Relaxed point defects in NaPrSe2 (R-3m)

Each is one defect in a periodic cell, named by the atoms that it adds and removes. Nearby atoms may have rearranged, and its site needn't be the most stable one. Unless it was free, the lattice is the bulk crystal's, which may come from another functional.

One interstitial Al atom (AlNa16Pr16Se32), relaxed in r2SCAN+rVV10 with the lattice free:
65
Lattice="-8.5675 -4.9465 -6.9062 0 -9.8929 6.9062 -17.1351 -9.8929 6.9062" pbc="T T T"
Se -6.424 -3.717 -5.163
Se -8.601 -7.394 -5.131
Pr -10.647 -6.213 -3.44
Se -15.009 -8.693 -1.803
Se -10.675 -8.693 -1.803
Se -8.513 -4.949 -1.803
Se -6.458 -8.631 -1.741
Na -12.842 -7.874 -0.127
Na -21.41 -14.797 -0.028
Na -17.087 -14.8 -0.021
Na -8.597 -14.8 -0.021
Na -14.998 -11.181 -0.021
Na -10.686 -11.181 -0.021
Na -19.263 -11.131 -0.003
Na -8.522 -7.44 -0.028
Na -6.364 -3.695 -0.021
Na -2.185 -3.695 -0.021
Se -10.698 -6.183 1.646
Se -19.261 -13.61 1.743
Se -17.115 -9.894 1.743
Se -8.569 -9.894 1.743
Se -6.42 -6.172 1.743
Se -2.129 -6.172 1.743
Se -17.083 -17.287 1.775
Se -12.842 -17.267 1.821
Se -14.945 -13.624 1.821
Se -10.739 -13.624 1.821
Se -12.842 -9.941 1.775
Se -4.275 -9.892 1.756
Pr -23.532 -16.086 3.425
Pr -19.287 -16.086 3.425
Pr -21.41 -12.369 3.418
Pr -17.146 -12.353 3.405
Pr -8.538 -12.353 3.405
Pr -6.42 -8.653 3.418
Pr -10.7 -8.633 3.425
Pr -8.578 -4.957 3.425
Pr -4.275 -4.969 3.405
Pr -15.037 -16.105 3.466
Pr -12.842 -12.304 3.466
Pr -21.41 -19.785 3.662
Se -21.41 -14.851 5.098
Se -17.171 -14.842 5.103
Se -19.271 -11.127 5.107
Se -15.004 -11.088 5.103
Se -10.68 -11.088 5.103
Se -6.413 -11.127 5.107
Se -8.569 -7.413 5.098
Se -4.275 -7.422 5.107
Se -19.226 -18.524 5.165
Se -12.842 -7.467 5.165
Se -12.842 -14.838 5.322
Na -15.378 -13.374 6.779
Na -10.306 -13.374 6.779
Na -23.556 -21.024 6.903
Na -21.41 -17.307 6.903
Na -17.162 -17.333 6.878
Na -4.275 -9.892 6.9
Al -12.842 -14.838 7.721
Se -14.986 -16.076 8.552
Se -12.842 -12.363 8.552
Pr -19.264 -18.546 10.324
Pr -14.984 -18.526 10.331
Pr -17.106 -14.85 10.331
Se -17.115 -17.305 12.005
